Relaxed surfaces of AgZn2BO4 (I-42m)

Miller indices refer to the conventional cell with roughly a = 4.8 Å, c = 7.5 Å. A slab's termination, or an adsorbate's site, needn't be the most stable one. Unless it was free, the lattice is the bulk crystal's, which may come from another functional.

A (103) slab (10 Ag, 10 B, 40 O and 20 Zn atoms), relaxed in r2SCAN:
80
Lattice="4.756 0 0 0 16.0455 0 0 0 25.279" pbc="T T F"
Ag 0.528 11.777 7.185
O 1.371 1.418 7.252
Ag 4.681 15.911 7.253
O 4.102 10.036 7.391
O 2.531 12.789 7.555
Zn 0.324 2.8 7.969
O 0.626 4.676 7.959
Zn 2.663 10.839 8.208
B 2.392 13.742 8.51
O 3.213 14.893 8.55
B 0.174 5.759 8.665
O 0.822 6.979 8.664
Zn 0.026 8.865 8.744
Zn 2.319 0.736 8.793
Ag 2.505 3.813 9.095
O 3.823 1.935 9.299
O 1.453 10.029 9.454
O 3.857 5.585 9.554
O 1.492 13.583 9.551
Zn 2.345 6.845 9.946
Zn 4.724 14.727 10.022
O 0.803 0.458 10.106
O 3.242 8.537 10.114
B 4.73 1.635 10.474
B 2.381 9.689 10.523
O 0.853 2.826 10.696
O 3.25 10.868 10.76
Zn 4.747 4.568 11.126
Zn 2.322 12.557 11.07
O 1.492 5.807 11.464
O 3.835 13.806 11.473
Ag 0.041 7.655 11.553
Ag 2.428 15.66 11.572
O 3.945 1.367 11.677
O 1.595 9.373 11.752
Zn 4.753 10.55 11.946
Zn 2.356 2.526 11.986
O 3.19 4.309 12.275
O 0.803 12.33 12.305
B 2.347 5.473 12.64
B 4.709 13.496 12.64
O 3.19 6.637 13.004
O 0.803 14.661 12.974
Zn 4.753 0.396 13.333
Zn 2.356 8.42 13.293
O 1.595 1.573 13.527
O 3.945 9.578 13.602
Ag 0.041 3.291 13.726
Ag 2.428 11.331 13.707
O 1.492 5.138 13.815
O 3.835 13.185 13.806
Zn 4.747 6.378 14.153
Zn 2.322 14.434 14.209
O 3.25 0.078 14.519
O 0.853 8.12 14.583
B 2.381 1.256 14.756
B 4.73 9.311 14.805
O 3.242 2.409 15.166
O 0.803 10.488 15.173
Zn 2.345 4.101 15.333
Zn 4.724 12.264 15.257
O 3.857 5.361 15.725
O 1.492 13.408 15.728
O 1.453 0.916 15.825
O 3.823 9.01 15.98
Ag 2.505 7.133 16.184
Zn 0.026 2.081 16.535
Zn 2.319 10.209 16.486
O 0.822 3.967 16.615
B 0.174 5.186 16.614
O 3.213 12.098 16.729
B 2.392 13.249 16.769
Zn 2.663 0.106 17.071
O 0.626 6.269 17.32
Zn 0.324 8.146 17.31
O 2.531 14.202 17.724
O 4.102 0.91 17.888
O 1.371 9.527 18.027
Ag 4.681 11.08 18.026
Ag 0.528 15.214 18.094

A (103) slab (10 Ag, 10 B, 40 O and 20 Zn atoms), relaxed in r2SCAN:
80
Lattice="4.756 0 0 0 16.0455 0 0 0 25.437" pbc="T T F"
Ag 3.785 3.964 6.703
Ag 2.433 0.905 7.027
O 4.196 1.958 7.007
O 4.075 5.877 7.561
Ag 0.376 7.843 7.662
O 2.803 8.542 7.858
O 0.805 0.4 8.155
B 0.091 1.701 8.296
Zn 2.591 6.638 8.4
Zn 4.025 15.465 8.618
O 0.874 2.834 8.748
B 2.448 9.556 8.697
O 3.162 10.743 8.752
Zn 0.015 4.617 9.024
Zn 2.418 12.466 9.284
O 3.684 13.836 9.41
O 3.848 1.284 9.453
O 1.391 5.837 9.625
O 1.397 9.322 9.587
Zn 2.364 2.473 9.938
Zn 4.685 10.521 10.083
O 0.705 12.319 10.058
O 3.178 4.289 10.237
B 4.674 13.516 10.525
B 2.344 5.435 10.676
O 0.771 14.656 10.78
O 3.22 6.628 10.877
Zn 0.03 0.462 11.075
Zn 2.276 8.326 11.145
O 3.78 9.589 11.548
O 1.519 1.64 11.568
Ag 4.741 3.372 11.671
Ag 2.332 11.433 11.75
O 3.869 13.133 11.704
O 1.573 5.13 11.904
Zn 2.324 14.437 11.988
Zn 4.714 6.27 12.067
O 3.224 0.111 12.273
O 0.74 8.103 12.369
B 2.374 1.244 12.718
B 4.645 9.266 12.718
O 0.74 10.43 13.068
O 3.224 2.377 13.164
Zn 2.324 4.096 13.449
Zn 4.714 12.263 13.37
O 1.573 13.403 13.533
O 3.869 5.4 13.733
Ag 2.332 7.1 13.687
Ag 4.741 15.161 13.766
O 1.519 0.847 13.869
O 3.78 8.944 13.889
Zn 2.276 10.207 14.292
Zn 0.03 2.026 14.362
O 3.22 11.905 14.56
O 0.771 3.877 14.657
B 2.344 13.098 14.761
B 4.674 5.017 14.912
O 3.178 14.244 15.2
O 0.705 6.214 15.379
Zn 4.685 8.012 15.354
Zn 2.364 0.014 15.499
O 1.391 12.696 15.812
O 1.397 9.211 15.85
O 3.848 1.203 15.984
O 3.684 4.697 16.027
Zn 2.418 6.067 16.153
Zn 0.015 13.916 16.413
O 3.162 7.79 16.685
B 2.448 8.977 16.74
O 0.874 15.699 16.689
Zn 4.025 3.068 16.819
Zn 2.591 11.895 17.037
B 0.091 0.786 17.141
O 0.805 2.087 17.282
O 2.803 9.991 17.579
Ag 0.376 10.69 17.775
O 4.075 12.656 17.876
O 4.196 0.53 18.43
Ag 2.433 1.582 18.41
Ag 3.785 14.569 18.734

A (110) slab (4 Ag, 4 B, 16 O and 8 Zn atoms), relaxed in r2SCAN with the first 11 atoms held:
32
Lattice="4.978 0 0 -0.4342 4.9591 0 0 0 26.6523" pbc="T T F"
Zn 2.489 0 11.045
Zn -0.217 2.48 11.045
O 1.626 3.071 11.527
Ag 0 0 12.726
O 2.107 1.003 12.726
B 2.272 2.48 12.726
O 3.728 2.772 12.726
O 1.626 3.071 13.926
Zn 2.489 0 14.408
Zn -0.217 2.48 14.408
O 4.332 0.592 14.89
O 1.542 3.148 7.095
Zn 0.051 2.358 7.828
Zn 2.199 4.702 7.828
O 4.336 0.589 8.115
Ag 2.311 2.444 9.287
B 4.971 0.006 9.351
O 1.441 0.318 9.375
O 4.353 3.496 9.375
O 4.311 0.611 10.542
B 0 0 16.097
O 1.461 0.301 16.087
Ag 2.268 2.483 16.102
O 4.371 3.477 16.087
O 4.35 0.575 17.302
Zn -0.212 2.436 17.776
Zn 2.099 4.957 17.776
O 1.492 3.194 18.371
B 2.388 2.373 19.081
O 2.018 1.08 19.332
O 3.644 2.854 19.332
Ag -0.392 4.92 19.678

A (102) slab (8 Ag, 8 B, 32 O and 16 Zn atoms), relaxed in r2SCAN:
64
Lattice="4.756 0 0 0 12.0151 0 0 0 25.0523" pbc="T T F"
O 3.916 5.804 7.183
O 2.874 8.818 7.216
Ag 2.471 4.126 7.277
Zn 2.555 6.982 7.645
O 3.803 2.262 7.677
O 3.235 11.14 7.66
Zn 2.521 0.934 7.81
B 2.52 9.963 7.836
Ag 0.027 8.186 8.477
O 0.812 0.94 8.667
B 4.717 2.193 8.784
Zn 4.744 5.142 8.775
O 1.497 9.962 8.799
O 0.869 3.363 8.889
Zn 4.742 11.225 8.975
O 1.452 6.473 9.193
O 3.931 2.096 10.089
Zn 2.349 3.345 10.233
O 3.201 5.119 10.17
B 2.38 6.337 10.355
O 3.272 7.538 10.417
Ag 2.383 0.389 10.456
Zn 2.384 9.282 10.523
O 3.877 10.592 10.644
O 1.584 6.269 11.603
Ag 0.044 4.521 11.698
Zn 4.753 7.46 11.732
O 0.834 9.27 11.703
Zn 4.749 1.497 11.776
B 4.745 10.471 11.854
O 1.524 2.737 11.981
O 0.828 11.693 11.996
O 3.206 1.402 13.056
O 3.902 10.357 13.072
B 2.367 2.623 13.198
O 3.212 3.825 13.35
Zn 2.375 5.634 13.32
Zn 2.371 11.597 13.276
O 3.962 6.826 13.449
Ag 2.421 8.574 13.355
O 1.499 2.502 14.408
Zn 0.006 3.813 14.53
Ag 0.005 0.69 14.596
O 0.894 5.556 14.635
B 0.002 6.757 14.697
Zn 4.727 9.75 14.82
O 0.823 7.976 14.882
O 1.553 10.999 14.964
O 3.83 6.622 15.859
Zn 2.364 1.869 16.077
O 3.247 9.731 16.163
O 3.875 3.133 16.254
Zn 2.366 7.952 16.277
B 2.339 10.902 16.268
O 3.19 0.139 16.385
Ag 2.405 4.908 16.576
Zn 0.143 0.145 17.243
B 0.142 3.132 17.216
O 0.857 1.955 17.393
Zn 0.177 6.112 17.407
O 1.425 10.832 17.375
O 0.496 4.276 17.836
Ag 0.093 8.969 17.775
O 1.538 7.29 17.869

A (114) slab (7 Ag, 7 B, 28 O and 14 Zn atoms), relaxed in r2SCAN with the first 20 atoms held:
56
Lattice="6.726 0 0 3.363 7.6622 0 0 0 25.7131" pbc="T T F"
O 3.363 2.044 11.07
B 3.363 3.516 11.264
Ag 6.726 3.516 11.264
O 6.726 1.198 11.531
O 2.163 3.936 12.033
O 4.563 3.936 12.033
Zn 5.044 5.871 12.069
Zn 8.407 5.871 12.069
O 3.363 6.754 12.681
Ag 3.363 0.564 12.875
B 6.726 0.564 12.875
O 6.726 5.908 13.142
O 1.2 0.984 13.644
O 5.526 0.984 13.644
Zn 1.681 2.919 13.68
Zn 5.044 2.919 13.68
O 6.726 3.802 14.292
Ag 3.363 5.274 14.486
B 6.726 5.274 14.486
O 3.363 2.956 14.753
O 2.711 5.343 7.455
O 6.565 0.629 7.582
Ag 4.655 6.288 7.698
Zn 8.533 6.963 7.731
Ag 3.278 1.756 8.138
O 6.694 7.112 8.286
B 6.638 1.719 8.361
O 1.123 2.261 8.821
Zn 8.544 4.303 8.8
O 5.451 2.28 8.877
Zn 5.073 4.222 9.184
O 6.793 5.008 9.432
B 6.746 6.498 9.658
O 3.366 4.174 9.97
O 7.994 6.874 10.347
O 5.536 6.859 10.412
Zn 1.685 1.088 10.484
Zn 5.02 1.099 10.558
O 7.943 5.709 15.23
Zn 5.127 7.584 15.175
O 5.527 5.691 15.254
Zn 8.374 7.628 15.279
O 3.345 0.888 16.045
B 3.43 2.425 16.132
Ag 6.598 2.43 16.168
O 0.033 0.018 16.31
O 4.562 2.836 16.861
O 2.174 2.879 16.884
Zn 8.387 4.817 17.046
Zn 5.115 4.66 17.141
B 3.642 6.978 17.511
O 3.388 5.638 17.568
Ag 6.79 7.05 17.711
Zn 1.567 1.535 17.928
O 6.771 4.944 18.036
O 4.262 7.646 18.543
